Relaxed structures: I4/mmm Ba4Sb2O(001) on I-42d ZnSnAs2(100)

5 cells of Ba4Sb2O(001) on 2 of ZnSnAs2(100), with [120] along [010]; the film is strained by −0.3% and −0.4% in the plane and +0.4% along its normal. The learned potential PET-MAD placed the film on the substrate, for up to three pairs of terminations. DFT then relaxed up to 6 Å on each side of the interface, with the rest of the substrate held and the rest of the film rigid, and the same atoms of each slab alone.

The interface (64 As, 60 Ba, 15 O, 30 Sb, 32 Sn and 32 Zn atoms), relaxed in r2SCAN+rVV10:
233
Lattice="11.7013 0 0 0 11.709 0 0 0 64" pbc="T T F"
Sn 5.369 6.289 7.067
Sn 11.219 6.289 7.067
Zn 5.843 0.044 8.725
Zn 11.693 0.044 8.725
As 1.626 1.674 8.847
As 7.476 1.674 8.847
As 4.205 10.082 8.868
As 10.055 10.082 8.868
As 0.973 6.69 9.244
As 6.824 6.69 9.244
As 4.992 4.964 9.264
As 10.843 4.964 9.264
Zn 0.171 2.835 10.446
Zn 6.022 2.835 10.446
Sn 2.871 0.051 10.476
Sn 8.722 0.051 10.476
Zn 3.015 5.795 10.539
Zn 8.865 5.795 10.539
Sn 5.757 8.783 10.558
Sn 11.607 8.783 10.558
As 4.541 1.495 11.946
As 10.391 1.495 11.946
As 1.502 4.369 11.855
As 7.352 4.369 11.855
As 4.187 7.327 12.045
As 10.038 7.327 12.045
As 1.461 10.225 12.115
As 7.312 10.225 12.115
Zn 0 0 13.447
Zn 5.851 0 13.447
Sn 2.925 2.927 13.447
Sn 8.776 2.927 13.447
Sn 0 5.854 13.447
Sn 5.851 5.854 13.447
Zn 2.925 8.782 13.447
Zn 8.776 8.782 13.447
As 4.388 10.245 14.772
As 10.239 10.245 14.772
As 1.325 1.464 14.909
As 7.176 1.464 14.909
As 1.6 7.318 14.909
As 7.451 7.318 14.909
As 4.388 4.391 15.047
As 10.239 4.391 15.047
Sn 2.925 0 16.372
Sn 8.776 0 16.372
Zn 0 2.927 16.372
Zn 5.851 2.927 16.372
Zn 2.925 5.854 16.372
Zn 8.776 5.854 16.372
Sn 0 8.782 16.372
Sn 5.851 8.782 16.372
As 1.463 4.391 17.697
As 7.313 4.391 17.697
As 4.526 1.464 17.835
As 10.376 1.464 17.835
As 4.25 7.318 17.835
As 10.101 7.318 17.835
As 1.463 10.245 17.972
As 7.313 10.245 17.972
Zn 0 0 19.297
Zn 5.851 0 19.297
Sn 2.925 2.927 19.297
Sn 8.776 2.927 19.297
Sn 0 5.854 19.297
Sn 5.851 5.854 19.297
Zn 2.925 8.782 19.297
Zn 8.776 8.782 19.297
As 4.388 10.245 20.622
As 10.239 10.245 20.622
As 1.325 1.464 20.76
As 7.176 1.464 20.76
As 1.6 7.318 20.76
As 7.451 7.318 20.76
As 4.388 4.391 20.898
As 10.239 4.391 20.898
Sn 2.925 0 22.223
Sn 8.776 0 22.223
Zn 0 2.927 22.223
Zn 5.851 2.927 22.223
Zn 2.925 5.854 22.223
Zn 8.776 5.854 22.223
Sn 0 8.782 22.223
Sn 5.851 8.782 22.223
As 1.463 4.391 23.548
As 7.313 4.391 23.548
As 4.526 1.464 23.685
As 10.376 1.464 23.685
As 4.25 7.318 23.685
As 10.101 7.318 23.685
As 1.463 10.245 23.823
As 7.313 10.245 23.823
Zn 0 0 25.148
Zn 5.851 0 25.148
Sn 2.925 2.927 25.148
Sn 8.776 2.927 25.148
Sn 0 5.854 25.148
Sn 5.851 5.854 25.148
Zn 2.925 8.782 25.148
Zn 8.776 8.782 25.148
As 10.286 10.209 26.425
As 4.29 10.332 26.389
As 1.673 7.259 26.523
As 1.214 1.556 26.619
As 7.354 7.434 26.631
As 7.291 1.388 26.664
As 4.467 4.319 26.745
As 10.219 4.379 26.808
Zn 8.568 5.744 28.037
Zn 2.968 5.804 27.966
Sn 0.043 8.671 27.961
Sn 5.615 8.87 28.049
Sn 2.764 11.705 27.987
Zn 6.07 2.958 28.084
Sn 9.014 0.007 28.182
Zn 0.075 2.972 28.308
Zn 8.587 8.284 28.992
As 4.558 1.225 29.46
As 1.445 4.626 29.5
As 4.209 7.259 29.457
As 10.482 7.029 29.595
As 7.312 10.185 29.63
As 1.175 10.377 29.629
As 6.958 4.673 29.651
As 10.272 1.831 30.123
Sn 3.394 3.304 30.422
Zn 2.457 8.463 30.543
Sn 9.362 4.446 30.662
Ba 7.182 1.536 31.358
Ba 10.134 9.407 31.864
Ba 5.736 6.853 32.091
Ba 3.108 11.476 32.156
Ba 0.606 4.878 32.544
Sb 11.211 1.184 32.691
Sb 4.231 3.46 33.064
Sb 1.857 8.171 33.096
Sb 8.959 5.898 33.175
Sb 6.48 10.374 33.205
Ba 8.844 11.645 35.514
Ba 5.401 1.063 35.602
Ba 1.853 2.271 35.559
Ba 10.006 3.414 35.554
O 0.687 4.624 35.594
Ba 6.572 4.594 35.598
Ba 3.059 5.831 35.613
Ba 11.209 7.015 35.646
Ba 7.709 8.168 35.611
Ba 4.22 9.285 35.595
Ba 0.68 10.482 35.575
O 3.008 11.658 35.829
O 5.399 6.914 35.939
O 7.706 2.273 36.025
O 10.063 9.358 35.965
Sb 11.219 1.11 38.039
Sb 4.199 3.452 38.039
Sb 8.879 5.794 38.039
Sb 1.858 8.136 38.039
Sb 6.539 10.477 38.039
Ba 7.709 2.281 38.641
Ba 0.688 4.623 38.641
Ba 5.369 6.965 38.641
Ba 10.049 9.306 38.641
Ba 3.028 11.648 38.641
Ba 11.219 1.11 41.551
Ba 4.199 3.452 41.551
Ba 8.879 5.794 41.551
Ba 1.858 8.136 41.551
Ba 6.539 10.477 41.551
Sb 7.709 2.281 42.153
Sb 0.688 4.623 42.153
Sb 5.369 6.965 42.153
Sb 10.049 9.306 42.153
Sb 3.028 11.648 42.153
Ba 5.369 1.11 44.67
O 11.219 1.11 44.67
Ba 1.858 2.281 44.67
O 4.199 3.452 44.67
Ba 10.049 3.452 44.67
Ba 6.539 4.623 44.67
Ba 3.028 5.794 44.67
O 8.879 5.794 44.67
Ba 11.219 6.965 44.67
O 1.858 8.136 44.67
Ba 7.709 8.136 44.67
Ba 4.199 9.306 44.67
Ba 0.688 10.477 44.67
O 6.539 10.477 44.67
Ba 8.879 11.648 44.67
Sb 7.709 2.281 47.188
Sb 0.688 4.623 47.188
Sb 5.369 6.965 47.188
Sb 10.049 9.306 47.188
Sb 3.028 11.648 47.188
Ba 11.219 1.11 47.789
Ba 4.199 3.452 47.789
Ba 8.879 5.794 47.789
Ba 1.858 8.136 47.789
Ba 6.539 10.477 47.789
Ba 7.709 2.281 50.699
Ba 0.688 4.623 50.699
Ba 5.369 6.965 50.699
Ba 10.049 9.306 50.699
Ba 3.028 11.648 50.699
Sb 11.219 1.11 51.301
Sb 4.199 3.452 51.301
Sb 8.879 5.794 51.301
Sb 1.858 8.136 51.301
Sb 6.539 10.477 51.301
Ba 5.37 1.107 53.947
Ba 1.86 2.281 53.944
Ba 10.05 3.448 53.947
Ba 6.54 4.623 53.944
Ba 3.029 5.79 53.947
Ba 11.221 6.965 53.944
Ba 7.71 8.132 53.947
Ba 4.2 9.307 53.944
Ba 0.689 10.474 53.947
Ba 8.88 11.648 53.944
O 7.713 2.282 54.302
O 0.692 4.624 54.302
O 5.373 6.966 54.302
O 10.053 9.308 54.302
O 3.032 11.649 54.302
Sb 11.222 1.107 56.372
Sb 4.201 3.449 56.372
Sb 8.882 5.791 56.372
Sb 1.861 8.133 56.372
Sb 6.541 10.475 56.372
Ba 7.707 2.279 56.94
Ba 0.686 4.621 56.94
Ba 5.367 6.963 56.94
Ba 10.047 9.305 56.94
Ba 3.027 11.646 56.94

The strained slab of I4/mmm Ba4Sb2O(001) alone (60 Ba, 15 O and 30 Sb atoms), relaxed in r2SCAN+rVV10:
105
Lattice="11.7013 0 0 0 11.709 0 0 0 38.4" pbc="T T F"
Ba 7.715 2.277 6.949
Ba 0.695 4.617 6.95
Ba 5.376 6.96 6.95
Ba 10.056 9.301 6.949
Ba 3.035 11.644 6.95
Sb 11.227 1.105 7.482
Sb 4.207 3.447 7.483
Sb 8.887 5.789 7.482
Sb 1.866 8.13 7.482
Sb 6.546 10.472 7.482
O 7.716 2.277 9.575
O 0.696 4.619 9.574
O 5.376 6.961 9.574
O 10.056 9.302 9.574
O 3.035 11.644 9.575
Ba 5.378 1.105 9.917
Ba 1.866 2.276 9.918
Ba 10.057 3.447 9.916
Ba 6.546 4.619 9.918
Ba 3.037 5.788 9.916
Ba 11.228 6.96 9.917
Ba 7.717 8.13 9.917
Ba 4.205 9.302 9.917
Ba 0.695 10.472 9.916
Ba 8.886 11.644 9.916
Sb 11.226 1.106 12.569
Sb 4.205 3.448 12.569
Sb 8.886 5.79 12.569
Sb 1.865 8.132 12.569
Sb 6.546 10.474 12.569
Ba 7.716 2.277 13.171
Ba 0.695 4.619 13.171
Ba 5.375 6.961 13.171
Ba 10.056 9.303 13.171
Ba 3.035 11.645 13.171
Ba 11.226 1.106 16.081
Ba 4.205 3.448 16.081
Ba 8.886 5.79 16.081
Ba 1.865 8.132 16.081
Ba 6.546 10.474 16.081
Sb 7.716 2.277 16.683
Sb 0.695 4.619 16.683
Sb 5.375 6.961 16.683
Sb 10.056 9.303 16.683
Sb 3.035 11.645 16.683
Ba 5.375 1.106 19.2
O 11.226 1.106 19.2
Ba 1.865 2.277 19.2
O 4.205 3.448 19.2
Ba 10.056 3.448 19.2
Ba 6.546 4.619 19.2
Ba 3.035 5.79 19.2
O 8.886 5.79 19.2
Ba 11.226 6.961 19.2
O 1.865 8.132 19.2
Ba 7.716 8.132 19.2
Ba 4.205 9.303 19.2
Ba 0.695 10.474 19.2
O 6.546 10.474 19.2
Ba 8.886 11.645 19.2
Sb 7.716 2.277 21.718
Sb 0.695 4.619 21.718
Sb 5.375 6.961 21.718
Sb 10.056 9.303 21.718
Sb 3.035 11.645 21.718
Ba 11.226 1.106 22.32
Ba 4.205 3.448 22.32
Ba 8.886 5.79 22.32
Ba 1.865 8.132 22.32
Ba 6.546 10.474 22.32
Ba 7.716 2.277 25.229
Ba 0.695 4.619 25.229
Ba 5.375 6.961 25.229
Ba 10.056 9.303 25.229
Ba 3.035 11.645 25.229
Sb 11.226 1.106 25.831
Sb 4.205 3.448 25.831
Sb 8.886 5.79 25.831
Sb 1.865 8.132 25.831
Sb 6.546 10.474 25.831
Ba 5.376 1.103 28.477
Ba 1.867 2.277 28.475
Ba 10.057 3.445 28.477
Ba 6.547 4.619 28.475
Ba 3.036 5.787 28.477
Ba 11.228 6.961 28.475
Ba 7.716 8.128 28.477
Ba 4.207 9.303 28.475
Ba 0.696 10.47 28.477
Ba 8.887 11.645 28.475
O 7.72 2.279 28.832
O 0.699 4.62 28.832
O 5.38 6.962 28.832
O 10.06 9.304 28.832
O 3.039 11.646 28.832
Sb 11.229 1.104 30.902
Sb 4.208 3.446 30.902
Sb 8.888 5.787 30.902
Sb 1.868 8.129 30.902
Sb 6.548 10.471 30.902
Ba 7.714 2.276 31.47
Ba 0.693 4.617 31.47
Ba 5.374 6.959 31.47
Ba 10.054 9.301 31.47
Ba 3.033 11.643 31.47

The interface (64 As, 60 Ba, 15 O, 30 Sb, 32 Sn and 32 Zn atoms), relaxed in r2SCAN+rVV10:
233
Lattice="11.7013 0 0 0 11.709 0 0 0 64" pbc="T T F"
As 1.032 0.709 7.24
As 6.883 0.709 7.24
As 5.17 10.6 7.266
As 11.02 10.6 7.266
Sn 0.461 8.628 8.801
Sn 6.312 8.628 8.801
Sn 3.039 11.505 8.785
Sn 8.89 11.505 8.785
Zn 0.359 2.326 8.934
Zn 6.209 2.326 8.934
Zn 2.297 6.576 9.211
Zn 8.147 6.576 9.211
As 1.407 4.38 9.966
As 7.258 4.38 9.966
As 4.326 7.476 10.193
As 10.176 7.476 10.193
As 4.421 1.465 10.272
As 10.271 1.465 10.272
As 1.544 10.243 10.54
As 7.394 10.243 10.54
Zn 5.836 0.019 11.703
Zn 11.687 0.019 11.703
Sn 2.889 2.984 11.697
Sn 8.739 2.984 11.697
Sn 5.789 5.855 11.656
Sn 11.64 5.855 11.656
Zn 2.964 8.775 11.769
Zn 8.815 8.775 11.769
As 4.388 10.245 13.03
As 10.239 10.245 13.03
As 1.325 1.464 13.168
As 7.176 1.464 13.168
As 1.6 7.318 13.168
As 7.451 7.318 13.168
As 4.388 4.391 13.306
As 10.239 4.391 13.306
Sn 2.925 0 14.631
Sn 8.776 0 14.631
Zn 0 2.927 14.631
Zn 5.851 2.927 14.631
Zn 2.925 5.854 14.631
Zn 8.776 5.854 14.631
Sn 0 8.782 14.631
Sn 5.851 8.782 14.631
As 1.463 4.391 15.956
As 7.313 4.391 15.956
As 4.526 1.464 16.093
As 10.376 1.464 16.093
As 4.25 7.318 16.093
As 10.101 7.318 16.093
As 1.463 10.245 16.231
As 7.313 10.245 16.231
Zn 0 0 17.556
Zn 5.851 0 17.556
Sn 2.925 2.927 17.556
Sn 8.776 2.927 17.556
Sn 0 5.854 17.556
Sn 5.851 5.854 17.556
Zn 2.925 8.782 17.556
Zn 8.776 8.782 17.556
As 4.388 10.245 18.881
As 10.239 10.245 18.881
As 1.325 1.464 19.019
As 7.176 1.464 19.019
As 1.6 7.318 19.019
As 7.451 7.318 19.019
As 4.388 4.391 19.156
As 10.239 4.391 19.156
Sn 2.925 0 20.481
Sn 8.776 0 20.481
Zn 0 2.927 20.481
Zn 5.851 2.927 20.481
Zn 2.925 5.854 20.481
Zn 8.776 5.854 20.481
Sn 0 8.782 20.481
Sn 5.851 8.782 20.481
As 1.463 4.391 21.806
As 7.313 4.391 21.806
As 4.526 1.464 21.944
As 10.376 1.464 21.944
As 4.25 7.318 21.944
As 10.101 7.318 21.944
As 1.463 10.245 22.082
As 7.313 10.245 22.082
Zn 0 0 23.407
Zn 5.851 0 23.407
Sn 2.925 2.927 23.407
Sn 8.776 2.927 23.407
Sn 0 5.854 23.407
Sn 5.851 5.854 23.407
Zn 2.925 8.782 23.407
Zn 8.776 8.782 23.407
As 4.388 10.245 24.732
As 10.239 10.245 24.732
As 1.325 1.464 24.869
As 7.176 1.464 24.869
As 1.6 7.318 24.869
As 7.451 7.318 24.869
As 4.388 4.391 25.007
As 10.239 4.391 25.007
Zn 0.042 3.019 26.248
Zn 2.976 5.897 26.292
Sn 8.686 11.582 26.285
Sn 3.005 0.032 26.351
Zn 5.907 2.966 26.38
Zn 8.746 5.822 26.35
Sn 5.829 8.783 26.381
Sn 0.002 8.856 26.359
As 10.247 1.489 27.518
As 1.347 4.621 27.534
As 10.051 7.394 27.748
As 7.351 4.383 27.805
As 4.314 7.239 27.83
As 4.596 1.473 27.867
As 1.41 10.441 28.044
As 7.228 10.3 28.125
Zn 0.422 0.908 28.948
Sn 2.479 2.713 28.869
Zn 2.605 8.541 28.922
Sn 8.447 2.353 29.188
Zn 8.382 8.351 29.233
Sn 11.463 5.846 29.294
Sn 5.92 5.814 29.537
Zn 6.022 0.321 29.677
As 4.25 3.729 30.531
As 10.888 2.474 30.65
As 1.699 7.391 30.797
Ba 9.733 10.965 30.884
As 7.864 8.442 31.588
Ba 2.296 0.942 31.816
Ba 4.648 7.766 32.101
Ba 6.902 3.049 32.204
Sb 5.627 11.514 32.403
Ba 11.63 5.207 32.473
Sb 0.909 9.203 32.618
Sb 8.22 6.208 32.875
Sb 3.422 4.245 32.981
Sb 10.443 1.865 33.142
Ba 7.081 9.02 34.779
O 4.668 7.871 34.942
Ba 2.238 6.75 35.242
Ba 10.378 7.834 35.247
Ba 3.517 10.211 35.198
Ba 11.659 11.209 35.324
Ba 8.1 0.692 35.369
Ba 4.635 1.912 35.367
Ba 5.786 5.511 35.389
O 11.678 5.49 35.392
Ba 1.143 3.082 35.476
O 6.94 3.094 35.532
Ba 9.264 4.288 35.464
O 2.266 0.745 35.694
O 9.292 10.148 35.765
Sb 10.473 1.94 37.782
Sb 3.453 4.282 37.782
Sb 8.133 6.624 37.782
Sb 1.112 8.966 37.782
Sb 5.793 11.308 37.782
Ba 2.282 0.77 38.384
Ba 6.963 3.111 38.384
Ba 11.643 5.453 38.384
Ba 4.623 7.795 38.384
Ba 9.303 10.137 38.384
Ba 10.473 1.94 41.294
Ba 3.453 4.282 41.294
Ba 8.133 6.624 41.294
Ba 1.112 8.966 41.294
Ba 5.793 11.308 41.294
Sb 2.282 0.77 41.896
Sb 6.963 3.111 41.896
Sb 11.643 5.453 41.896
Sb 4.623 7.795 41.896
Sb 9.303 10.137 41.896
Ba 8.133 0.77 44.413
Ba 4.623 1.94 44.413
O 10.473 1.94 44.413
Ba 1.112 3.111 44.413
O 3.453 4.282 44.413
Ba 9.303 4.282 44.413
Ba 5.793 5.453 44.413
Ba 2.282 6.624 44.413
O 8.133 6.624 44.413
Ba 10.473 7.795 44.413
O 1.112 8.966 44.413
Ba 6.963 8.966 44.413
Ba 3.453 10.137 44.413
O 5.793 11.308 44.413
Ba 11.643 11.308 44.413
Sb 2.282 0.77 46.931
Sb 6.963 3.111 46.931
Sb 11.643 5.453 46.931
Sb 4.623 7.795 46.931
Sb 9.303 10.137 46.931
Ba 10.473 1.94 47.532
Ba 3.453 4.282 47.532
Ba 8.133 6.624 47.532
Ba 1.112 8.966 47.532
Ba 5.793 11.308 47.532
Ba 2.282 0.77 50.442
Ba 6.963 3.111 50.442
Ba 11.643 5.453 50.442
Ba 4.623 7.795 50.442
Ba 9.303 10.137 50.442
Sb 10.473 1.94 51.044
Sb 3.453 4.282 51.044
Sb 8.133 6.624 51.044
Sb 1.112 8.966 51.044
Sb 5.793 11.308 51.044
Ba 8.134 0.77 53.687
Ba 4.624 1.937 53.69
Ba 1.114 3.112 53.687
Ba 9.304 4.279 53.69
Ba 5.794 5.453 53.687
Ba 2.283 6.621 53.69
Ba 10.475 7.795 53.687
Ba 6.964 8.962 53.69
Ba 3.454 10.137 53.687
Ba 11.644 11.304 53.69
O 2.286 0.771 54.045
O 6.967 3.113 54.045
O 11.648 5.455 54.045
O 4.627 7.796 54.045
O 9.307 10.138 54.045
Sb 10.476 1.938 56.115
Sb 3.455 4.28 56.115
Sb 8.136 6.622 56.115
Sb 1.115 8.963 56.115
Sb 5.795 11.305 56.115
Ba 2.281 0.768 56.682
Ba 6.961 3.11 56.682
Ba 11.642 5.451 56.682
Ba 4.621 7.793 56.682
Ba 9.301 10.135 56.682
